Relaxed surfaces of YBi3Ru4O14 (R-3m)

Miller indices refer to the conventional cell with roughly a = 7.3 Å, c = 18.1 Å. A slab's termination, or an adsorbate's site, needn't be the most stable one. Unless it was free, the lattice is the bulk crystal's, which may come from another functional.

A (11-26) slab (15 Bi, 70 O, 20 Ru and 5 Y atoms, net moment 0.1 μB), relaxed in r2SCAN with the first 41 atoms held:
110
Lattice="10.2845 0 0 -5.1081 11.4679 0 0 0 26.8358" pbc="T T F"
O 3.997 2.153 11.311
O 1.412 1.563 11.543
Ru 0.127 0.056 11.685
Y 5.269 0.056 11.685
Bi -2.427 5.79 11.685
Ru 2.715 5.79 11.685
O 4.019 10.017 11.827
O 1.434 9.426 12.059
O -1.089 4.095 12.329
O 1.894 4.07 12.266
O 6.091 4.068 12.263
O -3.689 10.224 12.473
O -1.114 9.602 12.676
Ru 2.718 2.355 12.838
Bi 7.86 2.355 12.838
Ru 0.164 8.089 12.838
Bi 5.306 8.089 12.838
O 1.442 6.576 13
O 4.017 5.954 13.204
O 6.525 0.615 13.348
O 3.542 0.64 13.411
O 9.629 0.642 13.413
O -1.106 6.752 13.618
O 6.593 6.161 13.849
Y 0.166 4.654 13.992
Ru 5.308 4.654 13.992
Ru -2.388 10.388 13.992
Bi 2.754 10.388 13.992
O 4.023 3.147 14.134
O 1.439 2.557 14.366
O -3.21 8.668 14.572
O 0.987 8.666 14.57
O 4.092 8.693 14.636
O 6.6 3.355 14.779
O -1.109 2.732 14.983
Ru 0.169 1.219 15.145
Bi 5.311 1.219 15.145
Ru -2.385 6.953 15.145
Bi 2.757 6.953 15.145
O -3.662 11.175 15.307
O -1.086 10.552 15.511
Bi 2.196 4.897 7.24
O 0.679 6.248 7.742
O 3.755 6.003 7.821
O 6.471 1.011 8.055
Bi 0.436 10.146 8.333
O 9.009 0.094 8.364
O 8.598 2.761 8.597
Ru 7.82 4.367 8.554
O -1.088 8.361 8.625
O 6.301 8.704 8.58
Ru 5.086 10.192 8.579
O 1.796 3.404 8.777
O 4.594 2.881 8.887
O 3.772 8.93 8.974
Ru 7.753 1.132 9.315
Y 4.882 6.904 9.339
Bi 2.964 1.601 9.376
Ru 0.076 6.939 9.388
O 1.29 8.452 9.445
O 6.395 4.95 9.599
O -1.225 5.363 9.593
O -0.914 11.017 9.734
O -4.22 10.996 9.934
O 1.808 10.887 9.995
Bi -2.46 9.097 10.204
O 1.258 5.667 10.359
Ru 5.262 3.538 10.497
Bi 0.361 3.615 10.481
O 4.038 5.057 10.574
Ru 2.685 9.196 10.599
O 6.563 1.956 10.728
O 9.058 1.273 10.96
O 6.469 7.45 10.978
O -0.749 7.465 11.132
O 3.521 7.524 11.169
O 4.484 5.343 15.643
O -1.453 5.265 15.775
O 1.3 5.224 15.869
O 4.056 11.343 15.947
Ru 7.924 3.543 16.232
O 1.438 10.779 16.204
Ru 0.232 9.231 16.298
O -1.117 7.75 16.45
Y 5.222 9.365 16.438
Bi 2.8 3.529 16.624
O 7.08 1.827 16.725
O 6.691 7.121 16.801
O 1.058 1.744 16.853
O 1.465 7.912 17.102
O 4.209 1.755 17.212
O 4.038 7.362 17.175
Ru 5.337 5.74 17.315
Bi -2.218 11.297 17.322
O 6.726 4.406 17.527
Bi 0.063 5.558 17.541
Ru 7.82 0.112 17.552
O -1.158 3.683 17.842
O -3.533 9.591 17.998
O -0.766 9.731 18.011
O 3.586 9.837 18.006
O 4.258 4.393 18.151
Ru 0.064 2.333 18.322
O 1.37 3.909 18.277
Bi -2.169 8.079 18.337
Y 5.813 2.545 18.377
Ru 2.766 8.2 18.469
O 9.276 0.933 18.615
O 6.608 0.558 18.883
O 2.361 7.78 20.032

A (0001) slab (6 Bi, 28 O, 8 Ru and 2 Y atoms, net moment 0.3 μB), relaxed in r2SCAN with the first 18 atoms held:
44
Lattice="7.2412 0 0 3.6208 6.277 0 0 0 25.7921" pbc="T T F"
Ru 0 0 11.128
Bi 3.621 0 11.128
Bi 1.81 3.139 11.128
Bi 5.431 3.139 11.128
O 3.621 2.093 11.963
O 7.241 1.713 12.15
O 5.089 5.424 12.157
O 9.394 5.424 12.157
O 5.753 3.33 13.644
O 8.729 3.33 13.644
O 7.241 5.936 13.635
Y 3.621 2.093 14.121
Ru 7.241 2.093 14.121
Ru 5.431 5.231 14.121
Ru 9.052 5.231 14.121
O 1.488 0.856 14.597
O 5.753 0.856 14.597
O 3.621 4.527 14.606
O 7.239 1.741 7.712
O 5.1 5.417 7.705
O 9.383 5.413 7.708
Y 7.237 4.172 8.101
Ru 1.741 0.995 8.239
Ru 5.503 0.994 8.239
Ru 3.621 4.241 8.233
O 3.622 0.308 8.629
O 2.096 2.963 8.629
O 5.148 2.969 8.631
O 3.616 4.549 10.131
O 1.486 0.875 10.151
O 5.759 0.881 10.151
O 7.242 4.184 10.186
O 5.752 4.969 16.044
O 8.66 5.085 16.037
O 7.301 2.47 16.062
O 3.615 2.092 16.251
Bi 5.316 0.783 17.15
Bi 3.905 4.22 17.127
Bi 1.627 1.287 17.16
Ru 7.239 4.194 17.212
O 10.854 6.274 17.913
O 8.632 3.295 18.113
O 5.769 3.413 18.095
O 7.319 5.823 18.134

A (21-31) slab (15 Bi, 70 O, 20 Ru and 5 Y atoms, net moment 4.3 μB), relaxed in r2SCAN with the first 44 atoms held:
110
Lattice="7.3034 0 0 -3.4871 15.8519 0 0 0 26.8931" pbc="T T F"
O 5.539 5.805 11.38
Ru 0.055 5.008 11.567
Ru 3.707 5.008 11.567
Ru -1.689 12.934 11.567
Bi 1.963 12.934 11.567
O 1.874 4.212 11.754
O -0.209 11.756 12.174
O 4.115 11.764 12.193
O 5.511 1.671 12.35
O 1.768 1.204 12.46
Y 0 0 12.742
Bi 3.652 0 12.742
O 0.409 6.599 12.702
O 3.388 6.601 12.722
Bi -1.744 7.926 12.742
Ru 1.908 7.926 12.742
O 0.428 9.251 12.762
O 3.408 9.253 12.782
O 2.048 14.648 13.024
O -1.695 14.181 13.134
O -0.299 4.088 13.291
O 4.025 4.095 13.309
O 1.943 11.64 13.73
Bi 1.853 2.918 13.917
Ru 5.505 2.918 13.917
Ru 0.11 10.844 13.917
Ru 3.761 10.844 13.917
O -1.723 10.047 14.104
O -0.318 1.74 14.524
O 4.006 1.747 14.543
O 1.914 7.506 14.7
O 5.474 7.039 14.81
Bi 0.055 5.835 15.092
Y 3.707 5.835 15.092
O -0.208 12.436 15.072
O 4.115 12.434 15.052
Ru -1.689 13.761 15.092
Bi 1.963 13.761 15.092
O -3.169 15.086 15.112
O -0.189 15.088 15.132
O 1.939 4.631 15.374
O 5.499 4.164 15.484
O 3.408 9.923 15.64
O 0.428 9.931 15.659
O 5.48 5.35 7.725
O 2.025 5.853 7.703
Bi 1.614 12.286 7.934
O 4.322 10.741 8.022
Bi -0.091 4.02 8.12
O -0.098 10.937 8.05
O -0.222 13.501 8.086
Ru -1.72 12.067 8.185
O 1.97 2.923 8.268
Y 3.658 4.286 8.341
O 4.309 13.483 8.257
O 5.454 2.59 8.463
O 0.385 8.162 8.649
O 3.301 8.225 8.607
Bi 5.753 7.009 9.112
Ru 1.907 7.064 9.098
O -1.67 15.77 9.133
Ru 3.87 14.938 9.299
Ru 0.086 14.976 9.305
O 1.956 14.158 9.36
O 0.354 5.814 9.747
O 1.868 11.373 9.828
O 3.357 5.902 9.89
O -1.632 11.728 10.026
Bi 3.728 9.86 10.064
Bi 1.864 2.01 10.202
Y 0.171 9.911 10.178
O 6.94 0.743 10.326
O 3.996 0.762 10.304
Ru 5.491 2.088 10.342
O -0.312 3.423 10.359
O 3.996 3.39 10.462
O -1.672 8.843 10.624
O 1.858 8.339 10.778
O -0.172 14.11 10.979
O 4.099 14.118 11.029
O 1.837 1.714 16.111
Ru -0.002 0.828 16.312
Ru 3.674 0.842 16.26
Bi -1.79 8.927 16.252
Ru 1.924 8.825 16.357
O 5.469 0.015 16.527
O 3.425 7.611 16.843
O 0.384 7.611 16.876
O -1.701 13.231 16.991
O -0.343 2.48 17.303
O 3.996 2.471 17.304
Ru 5.522 3.743 17.334
Y 0.175 11.601 17.34
O 1.848 13.122 17.302
Bi 1.958 3.528 17.392
O 3.958 5.03 17.371
O -0.222 5.064 17.383
Bi 3.86 11.752 17.59
O 1.813 10.056 17.813
O -1.638 10.517 17.793
O -2.944 15.662 17.801
O -0.197 15.714 17.938
Ru 0.071 6.608 18.475
Ru 3.708 6.614 18.488
Ru -1.71 14.418 18.476
O 5.54 7.044 18.597
Bi 1.592 14.738 18.629
O 1.89 6.263 18.836
O -0.148 13.427 19.094
O 4.231 13.236 19.158

A (01-12) slab (6 Bi, 28 O, 8 Ru and 2 Y atoms, net moment 2.1 μB), relaxed in r2SCAN with the first 22 atoms held:
44
Lattice="7.2462 0 0 -0.0033 7.3015 0 0 0 26.4072" pbc="T T F"
O 0.007 5.544 11.024
O 1.487 0.406 11.508
O 5.777 0.418 11.503
O 1.488 3.396 11.502
O 5.733 3.41 11.496
O 3.625 5.478 11.456
O 3.631 1.907 11.969
Ru 1.816 1.913 12.792
Ru 5.439 1.913 12.792
Bi 1.815 5.564 12.792
Bi 5.438 5.564 12.792
O 0.001 1.919 13.615
O 2.144 0.43 14.082
O 5.145 0.415 14.088
O 2.145 3.42 14.076
O 5.102 3.408 14.081
O 0.004 5.65 14.128
O 3.623 5.583 14.56
Y 0.007 0.117 15.363
Ru 3.63 0.117 15.363
Bi 0.006 3.767 15.363
Ru 3.629 3.767 15.363
Bi 5.825 1.99 7.948
O 3.919 1.979 8.864
O 5.776 7.255 8.92
O 5.821 3.959 8.957
O 1.436 6.945 9.031
O 1.565 4.171 9.146
O 0.054 1.921 9.498
Bi 3.83 0.167 10.115
Ru 0.129 0.048 10.153
Ru 0.088 3.793 10.15
Y 3.525 3.598 10.281
O 3.53 1.938 16.117
O 5.127 4.069 16.637
O 5.155 7.142 16.581
O 0.272 1.901 16.715
O 2.133 3.921 16.736
O 2.095 7.284 16.708
O 0.025 5.619 16.989
Ru 5.305 5.616 17.614
Bi 2.082 1.93 17.719
Ru 1.881 5.602 17.716
O 3.611 5.663 18.398

A (01-15) slab (12 Bi, 56 O, 16 Ru and 4 Y atoms, net moment 0.2 μB), relaxed in r2SCAN with the first 41 atoms held:
88
Lattice="7.2462 0 0 3.6145 12.0465 0 0 0 28.7917" pbc="T T F"
Y 3.625 1.159 11.792
Ru 7.248 1.159 11.792
Bi 5.432 7.183 11.792
Bi 9.055 7.183 11.792
O 1.473 4.683 12.037
O 5.763 4.696 12.038
O 7.245 10.83 12.603
O 1.488 0.329 12.816
O 5.733 0.345 12.817
O 3.622 6.69 13.036
O 7.253 2.476 13.301
Bi 3.623 4.461 13.35
Ru 7.247 4.461 13.35
O 7.24 6.446 13.399
Ru 5.431 10.484 13.35
Ru 9.054 10.484 13.35
O 3.625 2.231 13.664
O 5.759 8.592 13.884
O 8.76 8.576 13.883
O 3.616 10.138 14.097
O 1.484 4.226 14.662
O 5.773 4.239 14.663
Bi 1.815 1.739 14.908
Bi 5.438 1.739 14.908
Y 3.622 7.762 14.908
Ru 7.245 7.762 14.908
O 5.76 11.299 15.155
O 8.716 11.286 15.154
O 3.628 5.386 15.72
O 5.73 6.948 15.934
O 8.731 6.932 15.933
O 7.251 1.247 16.153
O 7.249 9.079 16.418
O 3.623 1.002 16.516
Ru 1.813 5.04 16.467
Ru 5.436 5.04 16.467
Bi 3.62 11.064 16.467
Ru 7.243 11.064 16.467
O 3.622 8.834 16.781
O 2.141 3.149 17.001
O 5.142 3.133 17
O 2.237 6.671 7.616
O 5.252 6.982 7.736
Ru 3.701 6.651 8.61
Y 7.263 6.23 8.701
Bi 1.486 0.354 8.868
O 9.494 9.941 8.984
O 5.209 10.245 8.97
O 7.226 4.162 9.516
O 3.327 0.146 9.843
O 4.998 5.663 9.822
O 2.123 5.752 9.857
O 3.669 7.845 10.163
Ru 3.563 9.853 10.174
Bi 7.119 10.005 10.242
Ru 1.761 3.902 10.347
O 7.199 7.598 10.303
Ru 5.432 3.837 10.373
O 3.719 11.837 10.371
O 1.479 1.967 10.663
O 5.789 2.025 10.851
O 3.593 3.474 11.104
O 5.185 9.606 11.532
O 9.491 9.566 11.632
O 7.254 4.699 17.261
O 5.748 10.887 17.746
O 8.717 10.804 17.786
Ru 3.619 2.359 17.993
Bi 8.989 8.176 17.978
Y 7.249 2.454 18.101
Bi 5.428 8.086 18.074
O 5.03 5.915 18.2
O 2.107 5.88 18.292
O 7.23 0.023 18.776
O 2.067 1.655 19.047
O 5.046 1.594 19.118
O 7.26 7.687 19.309
Ru 8.941 11.81 19.346
Ru 5.555 11.883 19.317
O 3.694 3.775 19.45
O 3.635 7.698 19.502
Ru 3.61 5.791 19.634
Bi 7.548 5.6 19.842
O 6.87 3.31 20.073
O 7.225 11.52 20.056
O 5.073 5.451 20.904
O 2.238 5.679 20.89
Bi 5.028 3.324 21.021
